Relaxed structures from a DFT study of Te on As's site at the Ga core of the 30° Shockley partial in GaAs (F-43m)

They can include metastable forms and reference structures, such as a clean host or a free molecule. Learned potentials proposed many of the starting structures, and made any amorphous part.

The defect in the dipole's cell (As287Ga288Te, charge +1), relaxed in r2SCAN:
576
Lattice="21.4436 -19.6645 0.9696 20.3312 19.6645 -0.8532 0 0 16.0337" pbc="T T T"
As 12.494 9.4 -0.362
Ga 28.72 10.227 -0.284
As 17.196 6.13 -0.185
As 24.149 6.123 -0.15
Ga 19.515 6.939 -0.152
Ga 26.453 6.938 -0.202
As 19.488 9.393 -0.166
As 26.425 9.389 -0.208
Ga 14.83 10.203 -0.237
Ga 21.804 10.206 -0.159
As 14.856 12.666 -0.213
Ga 24.115 13.477 -0.151
As 21.912 2.851 -0.07
Ga 17.261 3.679 -0.118
Ga 24.215 3.671 -0.095
As 21.805 12.661 -0.125
Ga 17.189 13.477 -0.137
As 17.257 15.938 -0.051
As 24.138 15.931 -0.078
Ga 22.022 0.399 0.047
Ga 19.589 16.779 -0.023
As 12.97 -0.458 0.141
Ga 15.215 0.412 0.053
Ga 26.858 -2.858 0.238
Ga 12.988 -2.919 0.288
As 31.598 -3.627 0.392
Ga 10.729 -6.305 0.471
Ga 31.606 -6.11 0.494
As 10.757 -3.896 0.476
As 8.391 -7.005 0.597
Ga 6.101 -2.9 0.719
Ga 33.975 -3.044 0.812
As 6.142 -0.427 0.858
Ga 3.906 0.444 0.965
As 41.228 -0.421 1.099
Te 34.134 -0.367 1.235
Ga 38.949 0.435 1.164
As 4.222 2.885 1.202
Ga 6.584 3.685 1.266
As 6.637 6.142 1.369
Ga 34.485 3.747 1.507
As 34.528 6.188 1.534
Ga 8.983 6.923 1.557
Ga 11.327 10.239 1.617
As 11.428 2.807 1.682
As 32.174 3.031 1.689
As 13.69 6.126 1.72
Ga 29.902 7.002 1.676
As 29.889 9.44 1.696
As 9.583 -0.623 1.763
Ga 13.744 3.671 1.797
As 27.619 6.137 1.795
Ga 16.018 6.94 1.804
As 16.001 9.396 1.782
As 22.96 9.389 1.842
Ga 18.326 10.208 1.836
Ga 25.269 10.202 1.805
As 25.262 12.653 1.834
As 18.433 2.855 1.91
As 25.379 2.856 1.915
Ga 20.744 3.67 1.921
Ga 27.673 3.682 1.858
As 20.679 6.122 1.861
Ga 22.99 6.936 1.854
As 18.341 12.666 1.87
Ga 20.661 13.485 1.889
As 23.215 -0.421 2.049
As 29.996 -0.422 1.964
Ga 25.512 0.405 2.011
As 20.712 15.942 1.973
Ga 23.029 16.775 1.956
As 16.277 -0.417 2.113
Ga 11.767 0.394 2.075
Ga 18.574 0.407 2.07
As 18.734 -16.772 2.207
Ga 21.054 -15.95 2.174
As 21.043 -3.686 2.191
Ga 16.409 -2.869 2.217
Ga 23.354 -2.871 2.193
As 21.11 -13.496 2.25
Ga 16.502 -12.664 2.31
Ga 23.432 -12.681 2.26
As 16.503 -10.216 2.334
As 23.451 -10.226 2.289
Ga 18.813 -9.403 2.29
Ga 25.776 -9.416 2.333
As 18.79 -6.952 2.274
As 25.766 -6.959 2.307
Ga 21.102 -6.138 2.257
As 14.117 -3.704 2.307
As 28.049 -3.682 2.287
Ga 30.369 -2.832 2.341
Ga 14.156 -6.157 2.352
Ga 28.09 -6.141 2.381
Ga 9.557 -3.011 2.408
As 30.447 -10.265 2.484
Ga 11.875 -9.438 2.468
As 11.861 -6.997 2.496
As 32.789 -6.948 2.537
Ga 32.004 0.758 2.528
Ga 7.233 -6.2 2.615
As 7.251 -3.756 2.669
Ga 7.496 0.414 2.745
Ga 35.136 -6.183 2.758
As 35.19 -3.717 2.845
Ga 37.547 -2.897 2.926
As 2.837 -0.425 2.974
Ga 0.557 0.425 3.034
As 37.799 -0.437 3.146
As 7.798 2.826 3.259
Ga 35.578 0.46 3.403
As 35.624 2.917 3.484
Ga 10.172 3.583 3.608
As 10.164 6.068 3.594
Ga 33.378 6.995 3.562
As 12.494 9.399 3.649
Ga 31.069 3.877 3.716
As 31.044 6.283 3.69
Ga 12.493 6.924 3.699
Ga 28.733 10.227 3.721
As 14.927 2.851 3.844
As 17.19 6.122 3.824
Ga 26.461 6.95 3.804
As 19.49 9.392 3.842
As 26.43 9.4 3.799
Ga 14.827 10.208 3.774
Ga 21.807 10.209 3.849
As 14.85 12.671 3.806
As 21.916 2.853 3.935
As 28.837 2.863 3.852
Ga 17.253 3.668 3.894
Ga 24.216 3.672 3.913
As 24.157 6.125 3.856
Ga 19.511 6.936 3.858
As 21.817 12.666 3.881
Ga 17.18 13.484 3.876
Ga 24.131 13.486 3.855
As 24.182 15.945 3.927
Ga 22.058 0.403 4.044
Ga 28.88 0.38 3.998
As 17.232 15.943 3.966
Ga 19.565 16.774 3.989
As 19.765 -0.419 4.064
As 26.605 -0.426 4.066
Ga 15.057 0.408 4.087
As 22.189 -16.779 4.172
Ga 24.519 -15.95 4.183
Ga 17.603 -15.938 4.236
As 17.578 -3.69 4.217
As 24.528 -3.693 4.222
Ga 19.879 -2.869 4.186
As 12.733 -0.437 4.197
As 17.646 -13.487 4.301
As 24.586 -13.496 4.268
Ga 19.959 -12.673 4.264
Ga 26.919 -12.686 4.332
As 19.968 -10.22 4.292
Ga 22.285 -9.408 4.29
As 15.328 -6.962 4.34
As 22.266 -6.955 4.272
Ga 17.632 -6.14 4.28
Ga 24.585 -6.146 4.296
Ga 12.941 -2.885 4.299
Ga 26.843 -2.869 4.257
As 13.05 -10.237 4.438
As 26.951 -10.225 4.351
Ga 15.35 -9.408 4.351
As 29.295 -6.938 4.41
As 31.652 -3.591 4.41
Ga 29.285 -9.413 4.46
Ga 10.67 -6.141 4.487
Ga 31.626 -6.081 4.503
As 10.637 -3.662 4.5
As 8.383 -6.991 4.604
Ga 6.171 -2.902 4.721
Ga 34.024 -2.859 4.849
As 6.418 -0.439 4.816
Ga 4.095 0.418 4.936
Ga 32.229 0.675 4.976
As 41.162 -0.425 5.126
Ga 38.883 0.421 5.207
As 4.252 2.874 5.2
As 34.35 -0.433 5.304
Ga 6.6 3.677 5.259
As 6.648 6.138 5.365
Ga 34.505 3.786 5.517
As 34.534 6.217 5.553
Ga 8.988 6.926 5.558
Ga 11.328 10.248 5.624
As 11.386 2.783 5.713
As 32.221 3.012 5.668
As 13.678 6.109 5.733
Ga 29.894 7.019 5.722
As 29.886 9.451 5.719
Ga 13.724 3.646 5.814
Ga 27.663 3.688 5.838
As 27.613 6.142 5.804
Ga 16.01 6.93 5.812
As 15.999 9.389 5.788
As 22.959 9.386 5.849
Ga 18.325 10.204 5.842
Ga 25.268 10.198 5.815
As 25.257 12.647 5.848
As 18.438 2.855 5.915
As 25.371 2.857 5.925
Ga 20.748 3.67 5.928
As 20.681 6.122 5.868
Ga 22.992 6.935 5.859
As 18.344 12.663 5.873
Ga 20.664 13.484 5.893
Ga 23.036 16.781 5.947
As 30.212 -0.358 5.968
Ga 18.593 0.407 6.041
As 20.718 15.941 5.968
As 16.302 -0.422 6.06
As 23.185 -0.423 6.079
Ga 25.469 0.405 6.058
As 18.724 -16.781 6.223
Ga 21.042 -15.949 6.187
As 21.039 -3.687 6.206
Ga 16.411 -2.873 6.21
Ga 23.348 -2.873 6.207
As 21.105 -13.495 6.261
Ga 16.508 -12.654 6.323
Ga 23.426 -12.674 6.271
As 16.505 -10.209 6.349
As 23.452 -10.219 6.298
Ga 18.815 -9.399 6.303
Ga 25.778 -9.407 6.344
As 18.788 -6.949 6.288
As 25.775 -6.949 6.315
Ga 14.161 -6.16 6.346
Ga 21.1 -6.138 6.27
As 14.119 -3.709 6.285
As 28.07 -3.662 6.293
Ga 30.393 -2.793 6.333
Ga 11.627 0.382 6.271
Ga 11.875 -9.44 6.442
As 11.865 -7.001 6.436
Ga 28.102 -6.125 6.387
As 30.451 -10.262 6.49
As 32.789 -6.938 6.546
Ga 7.227 -6.213 6.634
Ga 9.524 -3.009 6.624
As 7.226 -3.773 6.714
Ga 35.128 -6.154 6.771
As 35.176 -3.691 6.867
As 2.876 -0.417 6.911
Ga 7.354 0.434 6.945
Ga 37.528 -2.877 6.951
Ga 0.59 0.424 6.989
As 37.707 -0.416 7.196
As 9.518 -0.616 7.254
Ga 35.418 0.457 7.349
As 7.761 2.853 7.287
As 35.606 2.912 7.491
Ga 10.15 3.601 7.63
As 10.156 6.08 7.605
Ga 33.366 7.01 7.577
Ga 31.07 3.751 7.704
As 31.064 6.198 7.689
Ga 12.49 6.929 7.707
As 12.495 9.403 7.654
Ga 28.719 10.23 7.735
As 17.197 6.128 7.831
Ga 26.453 6.939 7.817
As 19.489 9.393 7.85
As 26.424 9.39 7.81
Ga 14.829 10.209 7.778
As 14.857 12.672 7.802
Ga 28.981 0.447 7.934
As 14.949 2.85 7.851
As 21.911 2.851 7.947
As 28.806 2.89 7.85
Ga 17.261 3.678 7.898
Ga 24.214 3.672 7.924
As 24.149 6.123 7.867
Ga 19.516 6.939 7.864
Ga 21.805 10.206 7.858
As 21.806 12.661 7.891
Ga 17.188 13.485 7.878
Ga 24.116 13.477 7.865
As 24.138 15.931 7.938
As 26.689 -0.41 8.041
As 17.255 15.942 7.96
Ga 19.587 16.778 7.99
As 19.721 -0.416 8.083
Ga 15.215 0.412 8.07
Ga 22.02 0.4 8.066
As 22.198 -16.781 8.17
Ga 24.528 -15.953 8.18
Ga 17.586 -15.948 8.248
As 17.561 -3.685 8.229
As 24.538 -3.685 8.228
Ga 19.865 -2.867 8.196
As 12.97 -0.458 8.158
As 17.642 -13.493 8.311
As 24.59 -13.498 8.267
Ga 19.954 -12.676 8.275
Ga 26.925 -12.695 8.333
As 19.971 -10.222 8.301
Ga 22.287 -9.406 8.3
As 22.272 -6.953 8.28
Ga 17.62 -6.137 8.29
Ga 24.592 -6.14 8.303
Ga 12.988 -2.918 8.304
Ga 26.855 -2.858 8.258
As 26.952 -10.231 8.357
Ga 15.338 -9.405 8.362
As 15.313 -6.955 8.353
As 29.293 -6.939 8.419
As 31.642 -3.59 8.415
As 13.027 -10.209 8.45
Ga 29.284 -9.414 8.467
Ga 10.729 -6.304 8.487
Ga 31.62 -6.074 8.511
As 10.758 -3.896 8.493
As 8.39 -7.003 8.614
Ga 6.102 -2.901 8.735
Ga 33.997 -2.808 8.865
As 6.145 -0.427 8.873
Ga 3.91 0.444 8.978
As 41.229 -0.422 9.109
Ga 38.943 0.417 9.169
As 4.224 2.886 9.218
As 34.152 -0.363 9.286
Ga 6.586 3.687 9.282
As 6.639 6.144 9.385
Ga 34.487 3.76 9.528
As 34.526 6.199 9.556
Ga 8.984 6.926 9.573
Ga 11.328 10.246 9.632
As 11.428 2.807 9.698
As 32.19 3.004 9.704
As 13.69 6.126 9.736
Ga 29.901 7.007 9.7
As 29.888 9.443 9.716
As 9.584 -0.623 9.78
Ga 13.744 3.671 9.813
As 27.618 6.138 9.813
Ga 16.018 6.939 9.819
As 16.003 9.395 9.794
Ga 25.269 10.203 9.822
As 18.432 2.855 9.927
As 25.378 2.857 9.933
Ga 20.743 3.671 9.938
Ga 27.672 3.684 9.877
As 20.679 6.123 9.878
Ga 22.99 6.937 9.872
As 22.96 9.389 9.859
Ga 18.327 10.208 9.851
As 18.342 12.666 9.883
As 25.262 12.654 9.851
Ga 20.662 13.485 9.905
As 30.038 -0.407 9.98
Ga 25.512 0.405 10.033
As 20.713 15.941 9.986
Ga 23.03 16.774 9.971
As 16.277 -0.416 10.131
As 23.215 -0.42 10.068
Ga 11.767 0.394 10.092
Ga 18.574 0.407 10.088
As 18.736 -16.786 10.222
Ga 21.049 -15.952 10.189
As 21.042 -3.685 10.208
Ga 16.41 -2.868 10.234
Ga 23.353 -2.87 10.21
As 21.11 -13.499 10.267
Ga 16.499 -12.661 10.329
Ga 23.43 -12.682 10.277
As 23.451 -10.226 10.306
Ga 18.813 -9.401 10.307
Ga 25.776 -9.415 10.349
As 18.79 -6.951 10.291
As 25.767 -6.958 10.324
Ga 21.102 -6.137 10.274
As 14.117 -3.703 10.324
As 28.049 -3.681 10.303
Ga 30.366 -2.821 10.335
As 16.503 -10.214 10.352
Ga 14.156 -6.155 10.369
Ga 28.091 -6.137 10.394
Ga 9.557 -3.011 10.424
Ga 32.163 0.662 10.391
As 30.45 -10.261 10.5
Ga 11.873 -9.433 10.487
As 11.861 -6.993 10.514
As 32.793 -6.94 10.549
Ga 7.232 -6.199 10.633
As 7.25 -3.755 10.686
Ga 35.135 -6.159 10.762
As 35.197 -3.698 10.839
Ga 7.496 0.413 10.762
Ga 37.552 -2.889 10.941
As 2.843 -0.426 10.986
Ga 0.565 0.424 11.04
As 37.795 -0.435 11.151
Ga 35.515 0.374 11.227
As 7.798 2.826 11.275
As 35.622 2.861 11.473
Ga 10.172 3.583 11.625
As 10.164 6.068 11.61
Ga 33.375 7 11.578
Ga 31.079 3.855 11.717
As 31.048 6.268 11.703
Ga 12.493 6.923 11.714
As 12.495 9.398 11.662
Ga 28.733 10.229 11.74
As 17.19 6.123 11.841
Ga 26.46 6.951 11.821
As 26.43 9.402 11.817
Ga 14.829 10.204 11.785
As 14.854 12.666 11.804
As 14.927 2.852 11.861
As 28.839 2.864 11.866
Ga 17.253 3.669 11.911
Ga 24.214 3.673 11.929
As 24.157 6.126 11.874
Ga 19.511 6.937 11.875
As 19.489 9.392 11.858
Ga 21.806 10.209 11.867
As 21.816 12.667 11.899
Ga 17.183 13.479 11.89
Ga 24.13 13.487 11.873
As 24.182 15.946 11.945
Ga 28.907 0.384 12.003
As 21.915 2.853 11.952
As 17.241 15.938 11.974
Ga 19.571 16.772 12.003
As 19.765 -0.418 12.082
As 26.625 -0.422 12.079
Ga 15.057 0.408 12.104
Ga 22.057 0.403 12.062
As 22.191 -16.78 12.185
Ga 17.584 -15.955 12.242
Ga 24.52 -15.95 12.199
As 17.578 -3.689 12.235
As 24.528 -3.693 12.238
Ga 19.879 -2.869 12.203
As 12.733 -0.437 12.215
As 17.643 -13.499 12.313
As 24.587 -13.496 12.284
Ga 19.954 -12.678 12.279
Ga 26.919 -12.686 12.348
As 19.967 -10.224 12.308
Ga 22.284 -9.409 12.306
As 22.266 -6.955 12.288
Ga 17.632 -6.14 12.296
Ga 24.585 -6.146 12.312
Ga 12.941 -2.885 12.317
Ga 26.843 -2.866 12.27
As 26.951 -10.225 12.367
Ga 15.35 -9.407 12.368
As 15.328 -6.961 12.358
As 29.297 -6.937 12.424
As 31.658 -3.59 12.41
As 13.049 -10.233 12.456
Ga 29.285 -9.412 12.476
Ga 10.67 -6.139 12.506
Ga 31.627 -6.077 12.513
As 10.637 -3.661 12.517
As 8.382 -6.989 12.622
Ga 6.17 -2.902 12.738
Ga 34.037 -2.863 12.841
As 6.417 -0.438 12.833
Ga 32.246 0.663 12.877
Ga 4.093 0.417 12.953
As 41.178 -0.427 13.132
As 34.374 -0.437 13.242
Ga 38.904 0.421 13.187
As 4.251 2.873 13.217
Ga 6.6 3.675 13.276
As 6.648 6.136 13.381
Ga 34.507 3.772 13.486
As 34.536 6.206 13.559
Ga 8.988 6.923 13.574
Ga 11.327 10.242 13.639
As 11.386 2.783 13.73
As 32.231 2.981 13.665
As 13.678 6.109 13.749
Ga 29.898 7.012 13.731
As 29.887 9.446 13.734
Ga 13.724 3.646 13.831
Ga 27.663 3.688 13.847
As 27.614 6.142 13.819
Ga 16.009 6.93 13.829
As 15.998 9.389 13.803
Ga 25.267 10.198 13.832
As 18.438 2.856 13.933
As 25.371 2.856 13.94
Ga 20.747 3.67 13.945
As 20.68 6.122 13.885
Ga 22.991 6.935 13.876
As 22.959 9.387 13.867
Ga 18.325 10.203 13.859
As 25.256 12.647 13.866
As 18.343 12.661 13.89
Ga 20.664 13.485 13.91
As 30.244 -0.35 13.972
As 20.719 15.942 13.987
Ga 23.036 16.781 13.966
As 16.302 -0.422 14.077
As 23.189 -0.423 14.094
Ga 18.593 0.407 14.059
Ga 25.476 0.404 14.066
As 18.726 -16.782 14.229
Ga 21.042 -15.949 14.199
As 21.04 -3.687 14.223
Ga 16.411 -2.873 14.227
Ga 23.35 -2.872 14.222
As 21.106 -13.496 14.275
Ga 16.508 -12.658 14.331
Ga 23.426 -12.674 14.286
As 23.451 -10.22 14.314
Ga 18.815 -9.4 14.318
As 18.789 -6.95 14.305
As 25.774 -6.95 14.331
Ga 21.1 -6.138 14.286
As 14.119 -3.709 14.302
As 28.069 -3.664 14.306
Ga 30.388 -2.786 14.317
Ga 11.626 0.382 14.288
As 16.505 -10.211 14.364
Ga 25.778 -9.409 14.359
Ga 14.161 -6.161 14.363
Ga 28.101 -6.128 14.399
As 30.45 -10.266 14.506
Ga 11.875 -9.441 14.46
As 11.865 -7.001 14.455
As 32.787 -6.945 14.559
Ga 9.523 -3.009 14.642
Ga 7.226 -6.212 14.652
As 7.225 -3.773 14.732
Ga 35.135 -6.189 14.772
As 35.199 -3.726 14.843
As 2.874 -0.416 14.93
Ga 37.547 -2.897 14.963
Ga 0.587 0.425 15.006
Ga 7.352 0.434 14.963
As 37.78 -0.436 15.198
Ga 35.555 0.506 15.151
As 9.517 -0.616 15.272
As 7.76 2.852 15.304
As 35.615 2.931 15.482
Ga 10.15 3.6 15.647
As 10.155 6.079 15.622
Ga 33.37 6.999 15.584
Ga 31.07 3.74 15.69
As 31.067 6.188 15.699
Ga 12.489 6.926 15.724
Ga 28.986 0.449 15.924
As 14.948 2.85 15.868
As 28.806 2.89 15.861
As 19.722 -0.417 16.099
As 26.694 -0.41 16.052
As 22.196 -16.781 16.186
Ga 24.526 -15.954 16.197
As 17.561 -3.685 16.245
As 24.541 -3.685 16.244
Ga 19.865 -2.867 16.212
Ga 17.601 -15.938 16.254
As 17.646 -13.488 16.323
As 24.588 -13.5 16.284
Ga 19.959 -12.673 16.29
Ga 26.923 -12.7 16.35
As 19.972 -10.22 16.317
Ga 22.289 -9.406 16.316
As 22.273 -6.952 16.296
Ga 17.62 -6.138 16.307
Ga 24.593 -6.14 16.319
As 26.948 -10.237 16.374
Ga 15.338 -9.408 16.377
As 15.313 -6.958 16.369
As 29.28 -6.954 16.435
As 13.029 -10.218 16.465
Ga 29.279 -9.427 16.484
